Relaxed point defects in Tl2BaO2 (R-3m)

Each is one defect in a periodic cell, named by the atoms that it adds and removes. Nearby atoms may have rearranged, and its site needn't be the most stable one. Unless it was free, the lattice is the bulk crystal's, which may come from another functional.

Cs in place of one Ba atom (Ba9CsO20Tl20, charge -1), loosely relaxed in r2SCAN+rVV10:
50
Lattice="-9.3675 3.245 0 -1.8735 5.4083 -9.1444 -1.8735 -7.5716 -9.1444" pbc="T T T"
O -7.484 0.019 -16.732
O -11.109 -0.099 -16.558
Tl -9.346 -1.128 -15.232
Tl -5.632 -1.082 -15.23
Tl -11.259 2.143 -15.209
Tl -11.226 -2.158 -12.232
Tl -7.431 -2.161 -12.224
Tl -3.749 -2.175 -12.175
Tl -9.342 1.077 -12.19
Tl -5.605 1.082 -12.189
Tl -11.242 4.283 -12.229
Tl -7.49 4.342 -12.195
O -9.221 -3.156 -10.894
O -11.275 6.312 -10.904
O -5.613 3.246 -10.753
O -5.589 -3.276 -10.672
O -11.23 -0.003 -10.742
O -7.506 0.013 -10.73
O -3.775 -0.019 -10.719
O -9.349 3.236 -10.726
Ba -9.38 -1.117 -9.154
Ba -5.639 -1.093 -9.152
Ba -11.239 2.162 -9.153
Ba -7.481 2.166 -9.154
Ba -3.73 2.197 -9.154
Ba -5.572 5.422 -9.16
Ba -9.412 5.451 -9.16
Ba -3.711 -4.376 -9.141
Ba -7.538 -4.343 -9.148
Cs -1.877 5.404 -9.149
O -7.504 -2.171 -7.552
O -3.765 -2.156 -7.58
O -9.342 1.096 -7.584
O -5.606 1.064 -7.579
O -1.89 1.08 -7.558
O -7.524 4.354 -7.637
O -1.837 -5.232 -7.402
O -3.901 4.231 -7.408
Tl -5.626 -3.261 -6.117
Tl -1.877 -3.21 -6.071
Tl -7.508 -0.003 -6.123
Tl -3.78 -0.003 -6.108
Tl -5.69 3.234 -6.079
Tl -1.892 3.231 -6.076
Tl -9.362 3.252 -6.133
Tl -1.861 -1.069 -3.093
Tl -7.485 2.159 -3.076
Tl -3.775 2.204 -3.07
O -2.001 1.179 -1.751
O -5.634 1.053 -1.571

Cs in place of one Ba atom (Ba9CsO20Tl20, charge +1), loosely relaxed in r2SCAN+rVV10:
50
Lattice="-9.3675 3.245 0 -1.8735 5.4083 -9.1444 -1.8735 -7.5716 -9.1444" pbc="T T T"
O -7.495 -0.054 -16.728
Tl -9.079 -1.195 -15.219
Tl -5.393 -1.108 -15.222
Tl -11.339 2.185 -15.21
Tl -11.127 -1.988 -12.33
Tl -7.385 -2.084 -12.243
Tl -9.316 1.135 -12.193
Tl -5.576 1.089 -12.176
Tl -11.212 4.265 -12.24
Tl -3.769 -2.145 -12.149
Tl -7.572 4.351 -12.138
O -11.169 6.289 -10.988
O -9.035 -3.093 -10.944
O -11.242 -0.024 -10.773
O -3.725 0.035 -10.675
O -7.506 0.077 -10.735
O -5.534 3.231 -10.744
O -5.637 -3.191 -10.606
O -9.386 3.321 -10.642
Ba -7.487 -4.271 -9.207
Ba -9.356 -1.065 -9.164
Ba -7.467 2.215 -9.156
Ba -3.627 2.195 -9.176
Ba -5.567 5.424 -9.245
Ba -3.736 -4.336 -9.14
Ba -1.87 -1.12 -9.131
Ba -5.639 -1.001 -9.122
Ba -9.455 5.448 -9.038
O -3.821 -2.174 -7.566
O -9.291 1.089 -7.551
O -7.419 4.412 -7.575
O -7.531 -2.151 -7.528
O -5.556 1.226 -7.524
O -1.891 0.905 -7.437
O -2.829 4.23 -7.421
O -10.676 7.418 -7.424
O -1.819 -5.202 -7.346
Tl -5.637 -3.272 -6.083
Tl -7.567 -0.062 -6.072
Tl -3.842 -0.115 -6.065
Tl -9.341 3.113 -6.068
Tl -1.901 -3.174 -6.043
Tl -5.694 3.143 -6.038
Tl -1.948 2.664 -5.678
Tl -1.945 -1.082 -3.205
Tl -7.375 2.076 -3.114
Tl -3.897 2.263 -3.065
O -2.181 1.286 -1.874
O -5.666 1.011 -1.384
Cs -9.375 3.45 -0.509

One interstitial H atom (Ba10HO20Tl20, charge +1), loosely relaxed in r2SCAN+rVV10:
51
Lattice="-9.3675 3.245 0 -1.8735 5.4083 -9.1444 -1.8735 -7.5716 -9.1444" pbc="T T T"
O -11.268 0.016 -16.735
O -7.567 0.018 -16.719
Tl -9.452 -1.146 -15.269
Tl -5.657 -1.086 -15.255
Tl -11.309 2.11 -15.273
Tl -7.864 1.927 -15.164
Tl -11.256 -2.14 -12.231
Tl -7.488 -2.138 -12.23
Tl -3.741 -2.138 -12.197
Tl -9.392 1.09 -12.158
Tl -5.619 1.11 -12.216
Tl -11.228 4.316 -12.203
Tl -7.486 4.321 -12.234
O -9.393 -3.233 -10.811
O -5.646 3.262 -10.761
O -11.252 6.485 -10.796
O -5.613 -3.229 -10.721
O -11.26 0.022 -10.709
O -7.47 0.006 -10.734
O -3.749 -0.005 -10.72
O -9.382 3.229 -10.714
Ba -7.534 -4.337 -9.238
Ba -3.757 -4.344 -9.156
Ba -9.356 -1.088 -9.183
Ba -5.644 -1.064 -9.169
Ba -11.221 2.182 -9.153
Ba -3.763 2.203 -9.204
Ba -9.386 5.434 -9.182
Ba -5.653 5.423 -9.179
Ba -7.485 2.165 -9.136
O -1.849 -5.411 -7.572
O -7.5 -2.221 -7.572
O -9.349 1.061 -7.553
O -1.909 1.139 -7.562
O -7.526 4.347 -7.566
O -3.769 4.375 -7.594
O -3.671 -2.132 -7.495
O -5.585 1.119 -7.548
H -3.942 -2.164 -6.559
Tl -7.433 -0.021 -6.113
Tl -9.396 3.254 -6.097
Tl -5.652 3.326 -6.115
Tl -1.883 3.335 -6.138
Tl -1.611 -3.381 -6.049
Tl -3.723 0.365 -6.024
Tl -1.892 -1.075 -3.082
Tl -7.49 2.164 -3.113
Tl -3.736 2.208 -3.053
O -5.635 1.061 -1.658
O -1.902 1.116 -1.594
Ba -0.014 0.001 -0.065

One interstitial H atom (Ba10HO20Tl20, charge -1), loosely relaxed in r2SCAN+rVV10:
51
Lattice="-9.3675 3.245 0 -1.8735 5.4083 -9.1444 -1.8735 -7.5716 -9.1444" pbc="T T T"
O -7.693 -0.208 -16.596
O -11.294 0.09 -16.608
Tl -5.614 -1.131 -15.198
Tl -11.049 2.137 -15.159
Tl -9.398 -1.055 -15.116
Tl -7.598 1.899 -15.003
Tl -9.327 1.184 -12.333
Tl -7.471 4.406 -12.252
Tl -7.489 -2.159 -12.207
Tl -3.787 -2.234 -12.186
Tl -5.572 1.062 -12.229
Tl -11.168 4.466 -12.232
Tl -11.456 -2.139 -12.15
O -7.38 -0.076 -10.782
O -3.762 -0.005 -10.768
O -5.584 3.204 -10.804
O -9.206 3.521 -10.802
O -9.387 -3.274 -10.726
O -5.73 -3.24 -10.698
O -11.231 6.532 -10.723
O -2.265 -3.47 -10.636
Ba -11.132 2.163 -9.425
Ba -9.461 -1.046 -9.286
Ba -7.475 2.139 -9.256
Ba -3.725 2.159 -9.178
Ba -1.904 -7.508 -9.117
Ba -7.55 -4.296 -9.082
Ba -5.641 -1.079 -9.132
Ba -5.682 5.348 -9.133
Ba -9.325 5.484 -9.09
Ba -3.92 -4.332 -8.977
O -3.422 -1.834 -7.666
O -9.335 1.082 -7.687
O -1.833 1.109 -7.669
O -1.965 -5.307 -7.577
O -7.637 -2.077 -7.619
O -5.609 1.1 -7.588
O -7.533 4.169 -7.589
O -3.741 4.342 -7.567
H -3.989 -2.279 -6.995
Tl -7.502 -0.027 -6.158
Tl -9.385 3.152 -6.187
Tl -1.659 -3.391 -6.068
Tl -3.62 0.256 -6.086
Tl -5.712 3.226 -6.122
Tl -1.893 3.284 -6.09
Tl -1.889 -1.043 -3.053
Tl -3.792 2.213 -3
Tl -7.505 2.256 -3.048
O -5.59 1.166 -1.594
O -1.978 1.081 -1.473

One interstitial H atom (Ba10HO20Tl20, atomic moments summing to 0.5 μB), loosely relaxed in r2SCAN+rVV10:
51
Lattice="-9.3675 3.245 0 -1.8735 5.4083 -9.1444 -1.8735 -7.5716 -9.1444" pbc="T T T"
O -7.569 -0.05 -16.71
O -11.281 0.013 -16.707
Tl -5.641 -1.062 -15.255
Tl -9.42 -1.095 -15.228
Tl -11.227 2.094 -15.212
Tl -7.889 1.934 -15.083
Tl -11.278 -2.148 -12.203
Tl -7.51 -2.135 -12.228
Tl -3.76 -2.15 -12.21
Tl -9.398 1.066 -12.16
Tl -5.612 1.105 -12.232
Tl -11.211 4.347 -12.2
Tl -7.481 4.341 -12.238
O -9.383 -3.248 -10.77
O -5.62 3.252 -10.777
O -11.245 6.499 -10.772
O -5.647 -3.219 -10.715
O -11.338 -0.023 -10.686
O -7.475 -0.015 -10.734
O -3.75 0 -10.74
O -9.312 3.289 -10.743
Ba -1.891 -7.551 -9.168
Ba -7.523 -4.318 -9.157
Ba -9.395 -1.077 -9.176
Ba -5.64 -1.054 -9.167
Ba -11.176 2.212 -9.227
Ba -7.477 2.158 -9.162
Ba -3.744 2.18 -9.186
Ba -9.364 5.442 -9.162
Ba -5.652 5.412 -9.164
Ba -3.806 -4.336 -9.117
O -1.903 -5.388 -7.59
O -7.519 -2.135 -7.596
O -3.566 -1.99 -7.603
O -9.342 1.083 -7.572
O -5.592 1.127 -7.558
O -1.873 1.138 -7.578
O -7.522 4.305 -7.579
O -3.763 4.349 -7.581
H -4.032 -2.335 -6.807
Tl -7.447 -0.019 -6.122
Tl -9.384 3.241 -6.113
Tl -5.653 3.303 -6.108
Tl -1.895 3.298 -6.112
Tl -1.636 -3.394 -6.025
Tl -3.719 0.263 -6.043
Tl -1.88 -1.055 -3.088
Tl -7.496 2.182 -3.087
Tl -3.761 2.221 -3.051
O -5.627 1.102 -1.632
O -1.908 1.107 -1.581

N in place of one O atom (Ba10NO19Tl20, charge -1), loosely relaxed in r2SCAN+rVV10:
50
Lattice="-9.3675 3.245 0 -1.8735 5.4083 -9.1444 -1.8735 -7.5716 -9.1444" pbc="T T T"
O -7.503 -0.068 -16.718
O -11.22 -0.003 -16.719
Tl -9.355 -1.083 -15.253
Tl -5.626 -1.104 -15.246
Tl -11.256 2.178 -15.235
Tl -3.756 -2.162 -12.165
Tl -11.25 -2.145 -12.186
Tl -7.461 -2.148 -12.177
Tl -9.371 1.076 -12.2
Tl -5.595 1.067 -12.22
Tl -11.228 4.307 -12.207
Tl -7.466 4.319 -12.247
O -5.597 3.225 -10.784
O -11.235 6.482 -10.756
O -9.358 -3.249 -10.725
O -5.623 -3.197 -10.689
O -11.301 -0.028 -10.718
O -7.493 -0.014 -10.749
O -3.76 -0.007 -10.732
O -9.337 3.229 -10.747
Ba -9.395 -1.056 -9.152
Ba -7.485 2.158 -9.188
Ba -9.345 5.417 -9.18
Ba -5.607 5.395 -9.179
Ba -11.234 8.641 -9.152
Ba -7.474 -4.31 -9.125
Ba -3.767 -4.317 -9.086
Ba -5.631 -1.061 -9.072
Ba -1.873 -1.082 -9.112
Ba -3.73 2.15 -9.148
O -1.884 -5.446 -7.574
O -7.553 -2.121 -7.565
O -9.328 1.123 -7.583
O -5.641 1.135 -7.567
O -1.816 1.108 -7.598
O -7.484 4.322 -7.589
O -3.744 4.315 -7.566
N -3.754 -2.154 -7.373
Tl -5.584 -3.205 -6.063
Tl -1.941 -3.217 -6.067
Tl -3.766 -0.06 -6.067
Tl -7.552 0.016 -6.104
Tl -5.621 3.211 -6.097
Tl -1.866 3.208 -6.114
Tl -9.354 3.257 -6.122
Tl -1.85 -1.083 -3.085
Tl -7.468 2.188 -3.054
Tl -3.721 2.191 -3.056
O -5.599 1.088 -1.618
O -1.861 1.06 -1.606

N in place of one O atom (Ba10NO19Tl20, charge +1, atomic moments summing to 1.5 μB), relaxed in r2SCAN+rVV10:
50
Lattice="-9.3675 3.245 0 -1.8735 5.4083 -9.1444 -1.8735 -7.5716 -9.1444" pbc="T T T"
Ba -13.104 1.083 -18.275
O -11.23 0.005 -16.713
O -7.475 0.074 -16.679
Tl -9.404 -1.084 -15.233
Tl -5.632 -1.065 -15.212
Tl -11.222 2.137 -15.235
Tl -11.178 -2.195 -12.237
Tl -7.441 -2.162 -12.212
Tl -3.724 -2.141 -12.217
Tl -9.325 1.098 -12.2
Tl -5.608 1.124 -12.199
Tl -7.486 4.29 -12.192
Tl -11.272 4.357 -12.21
O -9.363 -3.257 -10.752
O -5.59 -3.217 -10.715
O -11.196 0.006 -10.739
O -7.446 0.001 -10.716
O -3.74 0.019 -10.739
O -9.437 3.21 -10.736
O -5.659 3.246 -10.693
O -11.25 6.497 -10.731
Ba -3.725 -4.392 -9.279
Ba -7.488 -4.351 -9.199
Ba -9.32 -1.106 -9.166
Ba -5.597 -1.055 -9.17
Ba -1.882 -1.058 -9.177
Ba -9.377 5.413 -9.15
Ba -7.525 2.171 -9.104
Ba -3.759 2.19 -9.118
Ba -5.635 5.402 -9.126
O -7.431 -2.216 -7.55
O -1.845 -5.33 -7.524
O -9.43 1.027 -7.514
O -5.644 1.091 -7.55
O -1.88 1.08 -7.546
O -7.514 4.342 -7.541
O -3.744 4.367 -7.54
N -3.723 -2.191 -7.307
Tl -5.596 -3.26 -6.236
Tl -1.888 -3.255 -6.249
Tl -7.486 -0.017 -6.066
Tl -9.414 3.256 -6.07
Tl -5.651 3.253 -6.08
Tl -1.896 3.256 -6.082
Tl -3.76 0.095 -6.011
Tl -7.493 2.14 -3.073
Tl -3.74 2.145 -3.101
Tl -1.877 -1.094 -3.049
O -5.619 1.025 -1.639
O -1.871 1.024 -1.625

N in place of one O atom (Ba10NO19Tl20, charge +3, atomic moments summing to 1.5 μB), loosely relaxed in r2SCAN+rVV10:
50
Lattice="-9.3675 3.245 0 -1.8735 5.4083 -9.1444 -1.8735 -7.5716 -9.1444" pbc="T T T"
O -11.313 -0.005 -16.653
O -7.463 0.101 -16.67
Tl -9.453 -1.083 -15.206
Tl -5.624 -0.973 -15.23
Tl -11.251 2.176 -15.22
Tl -11.203 -2.168 -12.297
Tl -3.76 -2.142 -12.272
Tl -9.166 1.044 -12.318
Tl -11.18 4.48 -12.263
Tl -7.435 -2.137 -12.225
Tl -5.525 1.141 -12.227
Tl -7.421 4.359 -12.176
O -11.191 -0.002 -10.851
O -9.346 -3.242 -10.804
O -7.429 0.033 -10.753
O -3.675 -0.025 -10.769
O -9.224 3.352 -10.818
O -5.559 -3.185 -10.659
O -11.231 6.483 -10.711
O -5.487 3.239 -10.632
Ba -11.041 2.115 -9.545
Ba -9.275 5.497 -9.26
Ba -3.692 -4.36 -9.207
Ba -11.23 -4.296 -9.19
Ba -9.316 -1.079 -9.189
Ba -5.603 -1.014 -9.189
Ba -3.726 2.161 -9.18
Ba -7.472 -4.278 -9.128
Ba -7.426 2.187 -9.127
Ba -5.587 5.467 -9.125
O -3.706 4.352 -7.552
O -1.794 -5.378 -7.546
O -7.454 -2.123 -7.539
O -9.338 1.107 -7.549
O -5.619 1.184 -7.491
O -7.535 4.369 -7.527
N -3.537 -2.153 -7.437
O -3.259 -0.916 -7.363
Tl -7.504 -0.035 -6.104
Tl -9.319 3.124 -6.099
Tl -5.672 3.486 -6.074
Tl -1.913 3.49 -6.059
Tl -1.618 -3.403 -6.018
Tl -5.756 -3.319 -6.038
Tl -4.23 0.616 -5.589
Tl -1.877 -1.034 -3.054
Tl -7.465 2.235 -3.083
Tl -3.711 2.308 -2.963
O -5.653 1.123 -1.57
O -1.887 1.133 -1.609

N in place of one O atom (Ba10NO19Tl20, charge +2, atomic moments summing to 0.7 μB), loosely relaxed in r2SCAN+rVV10:
50
Lattice="-9.3675 3.245 0 -1.8735 5.4083 -9.1444 -1.8735 -7.5716 -9.1444" pbc="T T T"
O -7.476 0.039 -16.653
O -11.294 0.015 -16.642
Tl -9.4 -1.052 -15.205
Tl -5.616 -0.991 -15.207
Tl -11.219 2.238 -15.224
Tl -11.239 -2.166 -12.255
Tl -9.177 1.066 -12.341
Tl -11.204 4.459 -12.274
Tl -3.769 -2.179 -12.232
Tl -7.418 -2.133 -12.189
Tl -5.519 1.113 -12.215
Tl -7.427 4.347 -12.158
O -11.266 -0.071 -10.86
O -9.325 -3.259 -10.772
O -3.674 -0.022 -10.789
O -9.229 3.385 -10.813
O -7.437 0.034 -10.748
O -11.244 6.48 -10.689
O -5.579 -3.175 -10.649
O -5.448 3.204 -10.618
Ba -11.056 2.084 -9.516
Ba -11.224 -4.281 -9.172
Ba -9.348 -1.075 -9.212
Ba -7.426 2.205 -9.157
Ba -9.287 5.492 -9.23
Ba -7.47 -4.262 -9.088
Ba -3.706 -4.33 -9.145
Ba -5.588 -0.999 -9.137
Ba -3.704 2.114 -9.122
Ba -5.584 5.423 -9.11
N -3.497 -2.157 -7.592
O -7.485 -2.079 -7.563
O -9.29 1.109 -7.555
O -1.797 -5.39 -7.535
O -3.301 -0.84 -7.495
O -5.671 1.238 -7.47
O -3.688 4.337 -7.537
O -7.543 4.365 -7.529
Tl -1.731 -3.287 -6.131
Tl -5.625 -3.229 -6.096
Tl -7.55 -0.011 -6.107
Tl -9.313 3.15 -6.126
Tl -5.667 3.434 -6.087
Tl -1.867 3.465 -6.059
Tl -4.209 0.477 -5.67
Tl -7.458 2.256 -3.063
Tl -1.861 -1.051 -3.027
Tl -3.704 2.281 -2.96
O -1.897 1.119 -1.587
O -5.643 1.123 -1.547

N in place of one O atom (Ba19NO37Tl38, atomic moments summing to 0.7 μB), relaxed in r2SCAN+rVV10:
95
Lattice="-3.747 8.6533 -9.1444 -13.1145 3.245 0 -3.747 10.8166 9.1444" pbc="T T T"
O -14.993 10.809 -7.564
O -11.247 10.81 -7.552
O -7.498 10.811 -7.561
Tl -3.76 6.483 -6.107
Tl -13.133 9.728 -6.099
Tl -9.38 9.722 -6.093
Tl -5.632 9.723 -6.104
Tl -15.007 12.967 -6.098
Tl -11.264 12.977 -6.086
Tl -9.358 5.416 -3.052
Tl -5.612 5.413 -3.053
Tl -7.489 8.661 -3.051
Tl -3.738 8.662 -3.06
Tl -5.613 11.92 -3.055
Tl -11.221 15.162 -3.057
Tl -7.475 15.168 -3.078
Tl -16.833 18.399 -3.059
Tl -14.96 8.66 -3.049
Tl -11.231 8.669 -3.041
Tl -13.102 11.903 -3.036
Tl -9.364 11.91 -3.05
Tl -14.97 15.151 -3.033
O -11.229 4.332 -1.596
O -7.483 4.331 -1.591
O -3.746 4.322 -1.584
O -13.109 7.611 -1.572
O -9.36 7.58 -1.59
O -5.607 7.582 -1.582
O -14.994 10.829 -1.584
O -11.233 10.821 -1.581
O -7.504 10.825 -1.584
O -16.861 14.062 -1.586
O -9.383 14.084 -1.617
O -5.626 14.065 -1.609
O -14.954 17.293 -1.572
O -11.238 17.295 -1.609
O -7.482 17.305 -1.608
O -13.136 14.044 -1.542
Ba -9.367 3.247 0
Ba -5.623 3.245 0.014
Ba -1.864 3.226 -0.012
Ba -11.244 6.496 0
Ba -7.495 6.493 -0.005
Ba -3.737 6.462 -0.03
Ba -13.12 9.748 0.019
Ba -9.372 9.736 0.016
Ba -5.644 9.765 -0.031
Ba -15.01 12.977 0.014
Ba -11.236 12.983 0.015
Ba -7.511 12.999 -0.014
Ba -16.864 16.23 -0.002
Ba -13.108 16.221 0.023
Ba -9.367 16.234 -0.01
Ba -18.731 19.469 -0.012
Ba -14.985 19.466 0
Ba -11.241 19.465 -0.01
O -13.115 5.391 1.583
O -9.374 5.41 1.591
O -5.634 5.432 1.609
O -14.994 8.617 1.572
O -7.484 8.638 1.607
O -11.251 8.654 1.598
O -13.117 11.922 1.596
O -9.362 11.898 1.595
O -5.653 11.922 1.565
O -14.995 15.148 1.589
O -11.227 15.144 1.606
O -7.504 15.154 1.579
O -16.869 18.391 1.587
O -13.111 18.392 1.596
O -9.372 18.39 1.579
N -3.738 8.664 1.802
Tl -3.744 4.322 3.042
Tl -13.136 7.567 3.044
Tl -5.591 7.592 2.975
Tl -7.496 10.823 3.047
Tl -5.637 14.052 3.041
Tl -9.383 7.557 3.058
Tl -14.972 10.802 3.095
Tl -11.26 10.814 3.059
Tl -16.878 14.094 3.087
Tl -13.137 14.058 3.053
Tl -9.374 14.06 3.051
Tl -15.012 17.298 3.052
Tl -11.245 17.304 3.052
Tl -9.352 9.736 6.099
Tl -5.594 9.74 6.067
Tl -14.968 12.989 6.081
Tl -11.224 12.99 6.098
Tl -7.483 12.977 6.092
Tl -16.841 16.242 6.08
O -13.103 11.907 7.55
O -5.618 11.877 7.531
O -9.362 11.908 7.559
Ba -16.856 14.055 9.13
